Relaxed structures from a DFT study of CF3COOH adsorbed on bare cubic TaN(100), distorted

They can include metastable forms and reference structures, such as a clean host or a free molecule. Learned potentials proposed many of the starting structures, and made any amorphous part.

A slab (C2F3HN48O2Ta48), relaxed in r2SCAN+rVV10 with the first 32 atoms held:
104
Lattice="12.4087 0 0 0 12.4087 0 0 0 26" pbc="T T F"
N 0 0 5
N 3.102 0 5
N 6.204 0 5
N 9.306 0 5
Ta 1.551 1.551 5
Ta 4.653 1.551 5
Ta 7.755 1.551 5
Ta 10.858 1.551 5
N 0 3.102 5
N 3.102 3.102 5
N 6.204 3.102 5
N 9.306 3.102 5
Ta 1.551 4.653 5
Ta 4.653 4.653 5
Ta 7.755 4.653 5
Ta 10.858 4.653 5
N 0 6.204 5
N 3.102 6.204 5
N 6.204 6.204 5
N 9.306 6.204 5
Ta 1.551 7.755 5
Ta 4.653 7.755 5
Ta 7.755 7.755 5
Ta 10.858 7.755 5
N 0 9.306 5
N 3.102 9.306 5
N 6.204 9.306 5
N 9.306 9.306 5
Ta 1.551 10.858 5
Ta 4.653 10.858 5
Ta 7.755 10.858 5
Ta 10.858 10.858 5
N 4.777 7.6 7.041
Ta 2.958 0.001 7.118
N 10.801 1.368 7.105
N 7.796 1.725 7.104
Ta 3.255 3.096 7.112
N 7.816 4.444 7.106
N 1.606 4.559 7.141
N 4.633 4.832 7.143
N 10.809 4.841 7.114
Ta 9.102 6.209 7.149
N 10.822 7.577 7.112
N 1.435 7.901 7.134
N 7.744 7.954 7.099
Ta 3.199 9.171 7.089
N 7.759 10.647 7.114
N 1.556 10.688 7.094
N 4.599 10.945 7.141
N 10.789 11.054 7.106
Ta 9.077 12.381 7.149
Ta 0.075 0.018 7.215
N 4.647 1.364 7.156
N 1.563 1.738 7.154
Ta 6.112 3.093 7.223
Ta 9.531 3.107 7.157
Ta 12.273 3.124 7.186
Ta 6.377 6.191 7.212
Ta 3.02 6.327 7.165
Ta 9.501 9.298 7.151
Ta 12.232 9.315 7.199
Ta 6.323 12.371 7.222
Ta 0.074 6.218 7.281
Ta 6.055 9.321 7.358
N 2.973 9.366 9.135
Ta 1.407 1.453 9.247
Ta 10.965 1.477 9.222
Ta 4.762 1.65 9.248
Ta 7.626 1.593 9.216
Ta 4.781 4.525 9.244
Ta 7.639 4.56 9.22
Ta 10.993 4.758 9.239
Ta 7.688 7.713 9.203
Ta 10.998 7.702 9.238
Ta 7.64 10.871 9.224
Ta 1.394 10.999 9.208
Ta 10.959 10.964 9.218
N 3.11 3.095 9.344
N 9.331 3.093 9.34
Ta 1.446 4.792 9.251
Ta 1.519 7.707 9.314
Ta 4.674 7.831 9.327
N 9.338 9.312 9.331
N 3.058 0.003 9.365
N 9.255 0.014 9.393
N 3.132 6.167 9.379
N 9.284 6.189 9.394
N 0.029 3.123 9.531
N 6.169 6.187 9.547
N 0.004 9.334 9.536
Ta 4.669 10.67 9.488
N 6.113 12.369 9.575
N 6.323 9.258 9.666
N 12.372 0.022 9.935
N 6.236 3.082 9.896
N 12.402 6.225 9.913
C 4.002 8.618 11.348
O 4.161 10.004 11.339
O 2.54 8.229 11.438
H 2.122 8.775 12.122
C 4.593 8.068 12.633
F 4.473 6.726 12.695
F 5.904 8.356 12.719
F 4.003 8.564 13.746

A slab (C2F3HN48O2Ta48), relaxed in r2SCAN+rVV10 with the first 32 atoms held:
104
Lattice="12.4087 0 0 0 12.4087 0 0 0 26" pbc="T T F"
N 0 0 5
N 3.102 0 5
N 6.204 0 5
N 9.306 0 5
Ta 1.551 1.551 5
Ta 4.653 1.551 5
Ta 7.755 1.551 5
Ta 10.858 1.551 5
N 0 3.102 5
N 3.102 3.102 5
N 6.204 3.102 5
N 9.306 3.102 5
Ta 1.551 4.653 5
Ta 4.653 4.653 5
Ta 7.755 4.653 5
Ta 10.858 4.653 5
N 0 6.204 5
N 3.102 6.204 5
N 6.204 6.204 5
N 9.306 6.204 5
Ta 1.551 7.755 5
Ta 4.653 7.755 5
Ta 7.755 7.755 5
Ta 10.858 7.755 5
N 0 9.306 5
N 3.102 9.306 5
N 6.204 9.306 5
N 9.306 9.306 5
Ta 1.551 10.858 5
Ta 4.653 10.858 5
Ta 7.755 10.858 5
Ta 10.858 10.858 5
Ta 9.166 0.026 7.122
N 4.587 1.358 7.101
N 1.6 1.728 7.105
N 7.756 1.734 7.148
Ta 9.456 3.088 7.118
N 1.594 4.462 7.115
N 7.773 4.492 7.129
N 4.628 4.844 7.112
N 10.848 4.815 7.142
Ta 2.901 6.205 7.14
Ta 9.154 6.232 7.126
N 4.62 7.566 7.111
N 10.893 7.585 7.076
N 1.558 7.949 7.112
Ta 3.303 9.293 7.149
Ta 9.468 9.284 7.064
N 1.559 10.648 7.124
N 7.764 10.711 7.102
N 4.614 11.026 7.108
Ta 2.887 12.382 7.143
Ta 6.281 0.02 7.222
N 10.868 1.379 7.151
Ta 3.32 3.105 7.151
Ta 6.058 3.1 7.188
Ta 12.32 3.096 7.237
Ta 0.147 6.204 7.224
N 7.754 7.923 7.185
Ta 6.079 9.284 7.223
N 10.836 11.025 7.165
Ta 0.132 12.393 7.235
Ta 6.314 6.227 7.263
Ta 12.265 9.314 7.312
N 9.238 9.379 9.122
Ta 4.759 1.503 9.218
Ta 7.622 1.485 9.243
Ta 1.439 1.567 9.22
Ta 10.965 1.628 9.247
Ta 10.986 4.515 9.243
Ta 1.441 4.562 9.224
Ta 4.777 4.762 9.222
Ta 7.656 4.802 9.231
Ta 1.474 7.695 9.209
Ta 4.788 7.766 9.226
Ta 1.46 10.858 9.224
Ta 4.767 10.97 9.222
Ta 7.613 11.024 9.214
N 9.309 3.094 9.35
N 9.341 6.168 9.315
Ta 10.905 7.811 9.307
N 3.144 9.315 9.346
Ta 10.917 10.676 9.349
N 3.065 0.008 9.4
N 9.28 0.018 9.37
N 3.135 3.108 9.35
N 3.078 6.198 9.385
Ta 7.756 7.755 9.435
N 6.229 3.139 9.541
N 12.367 6.173 9.566
N 6.236 9.362 9.552
N 12.347 12.374 9.599
N 0.116 9.258 9.672
N 6.194 6.255 9.821
N 6.174 0.044 9.918
N 0.041 3.065 9.865
O 8.595 8.132 11.274
C 9.964 8.333 11.315
O 10.316 9.821 11.46
H 9.655 10.229 12.042
F 10.272 6.387 12.597
C 10.498 7.715 12.593
F 11.828 7.894 12.716
F 9.931 8.22 13.711

A slab (C2F3HN48O2Ta48), relaxed in r2SCAN+rVV10 with the first 32 atoms held:
104
Lattice="12.4087 0 0 0 12.4087 0 0 0 26" pbc="T T F"
N 0 0 5
N 3.102 0 5
N 6.204 0 5
N 9.306 0 5
Ta 1.551 1.551 5
Ta 4.653 1.551 5
Ta 7.755 1.551 5
Ta 10.858 1.551 5
N 0 3.102 5
N 3.102 3.102 5
N 6.204 3.102 5
N 9.306 3.102 5
Ta 1.551 4.653 5
Ta 4.653 4.653 5
Ta 7.755 4.653 5
Ta 10.858 4.653 5
N 0 6.204 5
N 3.102 6.204 5
N 6.204 6.204 5
N 9.306 6.204 5
Ta 1.551 7.755 5
Ta 4.653 7.755 5
Ta 7.755 7.755 5
Ta 10.858 7.755 5
N 0 9.306 5
N 3.102 9.306 5
N 6.204 9.306 5
N 9.306 9.306 5
Ta 1.551 10.858 5
Ta 4.653 10.858 5
Ta 7.755 10.858 5
Ta 10.858 10.858 5
Ta 2.892 0.009 7.141
Ta 9.149 0.028 7.107
N 4.617 1.363 7.111
N 10.884 1.382 7.08
N 1.56 1.75 7.11
Ta 9.457 3.076 7.092
N 1.561 4.447 7.12
N 7.764 4.508 7.115
N 4.611 4.828 7.106
N 10.831 4.826 7.142
Ta 2.884 6.184 7.146
Ta 9.158 6.242 7.113
N 4.591 7.568 7.103
N 10.869 7.582 7.146
N 1.6 7.936 7.104
N 7.741 7.942 7.149
Ta 3.316 9.313 7.149
Ta 9.449 9.283 7.119
N 1.592 10.673 7.113
N 7.771 10.696 7.128
N 10.842 11.013 7.139
N 4.619 11.056 7.109
Ta 0.139 0.006 7.224
N 7.747 1.719 7.19
Ta 3.304 3.094 7.153
Ta 6.07 3.086 7.217
Ta 0.139 6.197 7.219
Ta 6.281 6.222 7.227
Ta 6.052 9.311 7.195
Ta 12.321 9.301 7.237
Ta 6.311 0.023 7.266
Ta 12.272 3.102 7.298
Ta 1.456 1.5 9.209
Ta 4.775 1.559 9.223
N 9.261 3.175 9.204
Ta 1.452 4.63 9.22
Ta 4.769 4.761 9.22
Ta 7.62 4.807 9.222
Ta 4.761 7.705 9.22
Ta 7.623 7.679 9.245
Ta 1.436 7.791 9.223
Ta 10.966 7.843 9.243
Ta 10.984 10.726 9.245
Ta 1.43 10.761 9.226
Ta 4.758 10.938 9.217
Ta 7.651 10.994 9.223
Ta 10.874 1.611 9.323
Ta 10.942 4.527 9.266
N 9.289 6.226 9.35
N 9.336 12.358 9.268
Ta 7.727 1.514 9.449
N 3.136 3.111 9.352
N 3.064 6.209 9.386
N 3.132 9.311 9.36
N 9.306 9.3 9.352
N 3.067 12.402 9.377
N 6.24 3.143 9.545
N 12.365 6.191 9.585
N 6.229 9.334 9.551
N 12.364 12.378 9.55
N 0.076 3.058 9.691
N 6.162 0.025 9.804
N 6.172 6.24 9.914
N 0.032 9.273 9.89
O 8.496 1.686 11.279
C 9.905 1.674 11.412
F 10.318 4.108 11.567
O 10.281 0.51 12.137
C 10.328 2.866 12.279
F 11.582 2.754 12.707
H 9.616 0.389 12.832
F 9.549 3.106 13.336

A slab (C2F3HN48O2Ta48), relaxed in r2SCAN+rVV10 with the first 32 atoms held:
104
Lattice="12.4087 0 0 0 12.4087 0 0 0 26" pbc="T T F"
N 0 0 5
N 3.102 0 5
N 6.204 0 5
N 9.306 0 5
Ta 1.551 1.551 5
Ta 4.653 1.551 5
Ta 7.755 1.551 5
Ta 10.858 1.551 5
N 0 3.102 5
N 3.102 3.102 5
N 6.204 3.102 5
N 9.306 3.102 5
Ta 1.551 4.653 5
Ta 4.653 4.653 5
Ta 7.755 4.653 5
Ta 10.858 4.653 5
N 0 6.204 5
N 3.102 6.204 5
N 6.204 6.204 5
N 9.306 6.204 5
Ta 1.551 7.755 5
Ta 4.653 7.755 5
Ta 7.755 7.755 5
Ta 10.858 7.755 5
N 0 9.306 5
N 3.102 9.306 5
N 6.204 9.306 5
N 9.306 9.306 5
Ta 1.551 10.858 5
Ta 4.653 10.858 5
Ta 7.755 10.858 5
Ta 10.858 10.858 5
Ta 2.972 0.011 7.13
Ta 9.1 0.015 7.149
N 4.642 1.396 7.139
N 10.807 1.37 7.106
N 1.555 1.719 7.108
N 7.754 1.756 7.1
Ta 3.256 3.128 7.098
Ta 9.497 3.108 7.148
N 7.74 4.446 7.088
N 1.527 4.484 7.126
N 4.687 4.826 7.055
N 10.83 4.83 7.112
Ta 2.972 6.172 7.14
N 4.644 7.581 7.149
N 10.816 7.564 7.108
N 1.586 7.912 7.145
N 7.825 7.944 7.11
Ta 3.264 9.31 7.113
N 1.577 10.686 7.15
N 7.814 10.669 7.104
N 10.814 11.046 7.104
Ta 6.34 0.014 7.227
Ta 12.252 3.097 7.188
Ta 0.094 6.202 7.237
Ta 6.354 6.201 7.223
Ta 9.112 6.185 7.154
Ta 6.124 9.306 7.222
Ta 9.539 9.304 7.158
Ta 12.283 9.3 7.187
N 4.654 11.032 7.151
Ta 0.089 12.401 7.223
Ta 6.021 3.095 7.3
Ta 1.426 1.434 9.215
Ta 7.688 1.493 9.2
Ta 10.977 1.463 9.217
N 3.007 3.099 9.211
Ta 1.45 4.742 9.243
Ta 7.716 4.719 9.193
Ta 10.987 4.732 9.224
Ta 1.435 7.637 9.247
Ta 10.976 7.673 9.227
Ta 7.646 7.827 9.222
Ta 4.787 7.866 9.248
Ta 4.775 10.745 9.247
Ta 7.646 10.8 9.219
Ta 10.971 10.941 9.222
Ta 1.419 10.962 9.248
N 9.361 3.1 9.327
Ta 4.715 4.52 9.349
N 3.117 9.303 9.347
N 3.082 -0.001 9.373
N 3.099 6.204 9.365
N 9.289 6.231 9.423
N 9.341 9.311 9.351
N 9.279 12.386 9.416
Ta 4.715 1.681 9.475
N 0.006 3.093 9.516
N 6.382 3.111 9.538
N 0.032 9.302 9.542
N 6.15 0.006 9.58
N 6.164 6.204 9.554
N 12.392 6.211 9.911
N 6.246 9.313 9.893
N 12.391 12.402 9.92
O 4.457 2.255 11.345
C 4.564 3.674 11.471
F 2.145 4.056 11.658
O 5.718 3.99 12.229
C 3.38 4.176 12.302
F 3.499 5.481 12.574
H 5.717 3.414 13.008
F 3.219 3.531 13.467

A slab (C2F3HN48O2Ta48), relaxed in rev-vdW-DF2 with the first 32 atoms held:
104
Lattice="12.4534 0 0 0 12.4534 0 0 0 26.0936" pbc="T T F"
N 0 0 5.018
N 3.113 0 5.018
N 6.226 0 5.018
N 9.339 0 5.018
Ta 1.557 1.557 5.018
Ta 4.67 1.557 5.018
Ta 7.783 1.557 5.018
Ta 10.897 1.557 5.018
N 0 3.113 5.018
N 3.113 3.113 5.018
N 6.226 3.113 5.018
N 9.339 3.113 5.018
Ta 1.557 4.67 5.018
Ta 4.67 4.67 5.018
Ta 7.783 4.67 5.018
Ta 10.897 4.67 5.018
N 0 6.226 5.018
N 3.113 6.226 5.018
N 6.226 6.226 5.018
N 9.339 6.226 5.018
Ta 1.557 7.783 5.018
Ta 4.67 7.783 5.018
Ta 7.783 7.783 5.018
Ta 10.897 7.783 5.018
N 0 9.339 5.018
N 3.113 9.339 5.018
N 6.226 9.339 5.018
N 9.339 9.339 5.018
Ta 1.557 10.897 5.018
Ta 4.67 10.897 5.018
Ta 7.783 10.897 5.018
Ta 10.897 10.897 5.018
N 10.87 1.373 7.149
N 4.715 7.613 7.089
N 7.79 7.961 7.146
Ta 3.288 9.32 7.097
N 1.575 10.736 7.128
N 10.875 11.071 7.147
Ta 2.983 0.001 7.172
N 4.674 1.39 7.171
N 1.576 1.728 7.171
N 7.813 1.732 7.154
Ta 3.266 3.114 7.159
Ta 9.531 3.112 7.173
Ta 12.336 3.112 7.231
N 1.579 4.514 7.168
N 7.816 4.482 7.158
N 4.666 4.84 7.168
N 10.893 4.848 7.154
Ta 9.179 6.221 7.171
Ta 2.976 6.254 7.193
N 10.89 7.609 7.156
N 1.547 7.952 7.159
Ta 9.516 9.334 7.168
N 7.797 10.71 7.161
N 4.659 11.052 7.187
Ta 9.165 12.443 7.172
Ta 0.104 0.009 7.253
Ta 6.125 3.113 7.259
Ta 0.122 6.24 7.286
Ta 6.366 6.226 7.257
Ta 12.337 9.334 7.254
Ta 6.082 9.353 7.311
Ta 6.346 12.435 7.264
N 3.031 9.383 9.162
Ta 1.433 11.02 9.245
Ta 1.452 1.512 9.278
Ta 7.69 1.53 9.265
Ta 4.749 1.61 9.275
Ta 10.972 1.562 9.261
Ta 4.77 4.583 9.276
Ta 7.717 4.65 9.266
Ta 10.99 4.715 9.267
Ta 1.475 4.754 9.28
Ta 7.735 7.726 9.253
Ta 1.558 7.771 9.341
Ta 4.713 7.836 9.345
Ta 11.009 7.792 9.271
Ta 7.71 10.933 9.272
Ta 10.967 10.932 9.259
N 3.091 0.005 9.429
N 3.113 3.11 9.412
N 9.367 3.118 9.42
N 3.138 6.2 9.42
N 9.382 9.339 9.41
N 9.316 0.01 9.456
N 9.334 6.221 9.452
Ta 4.704 10.741 9.502
N 0.021 3.134 9.627
N 6.197 6.212 9.618
N 6.344 9.305 9.625
N 0.027 9.373 9.62
N 6.159 12.418 9.642
N 6.277 3.095 9.734
N 12.399 0.033 9.781
N 12.444 6.248 9.763
C 4.047 8.646 11.381
O 4.212 10.031 11.363
O 2.561 8.258 11.464
H 2.128 8.865 12.103
C 4.626 8.094 12.68
F 4.488 6.744 12.754
F 5.952 8.369 12.766
F 4.037 8.612 13.797

A slab (C2F3HN48O2Ta48), relaxed in vdW-DF2 with the first 32 atoms held:
104
Lattice="12.7711 0 0 0 12.7711 0 0 0 26.7592" pbc="T T F"
N 0 0 5.146
N 3.193 0 5.146
N 6.385 0 5.146
N 9.578 0 5.146
Ta 1.596 1.596 5.146
Ta 4.789 1.596 5.146
Ta 7.981 1.596 5.146
Ta 11.175 1.596 5.146
N 0 3.193 5.146
N 3.193 3.193 5.146
N 6.385 3.193 5.146
N 9.578 3.193 5.146
Ta 1.596 4.789 5.146
Ta 4.789 4.789 5.146
Ta 7.981 4.789 5.146
Ta 11.175 4.789 5.146
N 0 6.385 5.146
N 3.193 6.385 5.146
N 6.385 6.385 5.146
N 9.578 6.385 5.146
Ta 1.596 7.981 5.146
Ta 4.789 7.981 5.146
Ta 7.981 7.981 5.146
Ta 11.175 7.981 5.146
N 0 9.578 5.146
N 3.193 9.578 5.146
N 6.385 9.578 5.146
N 9.578 9.578 5.146
Ta 1.596 11.175 5.146
Ta 4.789 11.175 5.146
Ta 7.981 11.175 5.146
Ta 11.175 11.175 5.146
Ta 3.12 0.113 7.333
N 11.107 1.42 7.33
N 8.051 1.759 7.329
Ta 3.28 3.081 7.333
N 8.048 4.576 7.321
N 1.633 4.706 7.349
N 11.12 5.01 7.318
Ta 3.118 6.503 7.336
N 4.873 7.794 7.261
N 11.102 7.833 7.347
N 1.506 8.096 7.345
N 7.962 8.175 7.311
N 7.937 10.931 7.315
N 1.627 11.083 7.318
N 4.745 11.289 7.305
N 4.867 1.436 7.411
N 1.526 1.772 7.409
Ta 9.825 3.205 7.36
Ta 12.597 3.232 7.406
N 4.747 4.888 7.368
Ta 6.568 6.353 7.417
Ta 9.345 6.382 7.362
Ta 3.276 9.444 7.364
Ta 9.777 9.6 7.37
Ta 12.581 9.588 7.362
N 11.124 11.364 7.352
Ta 6.557 12.74 7.429
Ta 9.35 12.73 7.363
Ta 0.052 0.037 7.501
Ta 6.334 3.175 7.505
Ta 6.164 9.551 7.544
Ta 0.052 6.434 7.557
Ta 11.31 1.506 9.549
Ta 7.852 1.697 9.546
Ta 7.843 4.663 9.537
Ta 11.28 4.891 9.549
Ta 7.901 7.916 9.487
N 3.062 9.607 9.535
N 9.618 9.589 9.533
Ta 7.941 11.231 9.477
Ta 1.449 11.336 9.511
Ta 11.326 11.343 9.54
N 3.149 0.002 9.622
Ta 1.446 1.467 9.586
Ta 4.945 1.738 9.583
N 3.245 3.19 9.599
N 9.589 3.189 9.593
Ta 4.948 4.634 9.554
Ta 1.444 4.986 9.557
N 3.164 6.413 9.607
N 9.559 6.382 9.635
Ta 11.361 7.882 9.566
N 9.558 0.022 9.665
N 12.748 9.609 9.686
Ta 4.868 11.024 9.721
N 0.035 3.213 9.782
N 6.337 6.381 9.794
Ta 4.838 8.127 9.815
N 6.586 9.586 9.801
N 6.344 12.758 9.82
Ta 1.514 7.915 9.898
N 12.76 0.025 10.301
N 6.423 3.186 10.296
N 12.657 6.301 10.295
C 4.769 9.049 11.746
O 4.75 10.396 11.708
O 1.504 8.001 11.834
H 2.133 8.46 12.416
F 4.808 7.117 13.127
C 4.742 8.495 13.139
F 3.551 8.818 13.823
F 5.76 8.945 13.949
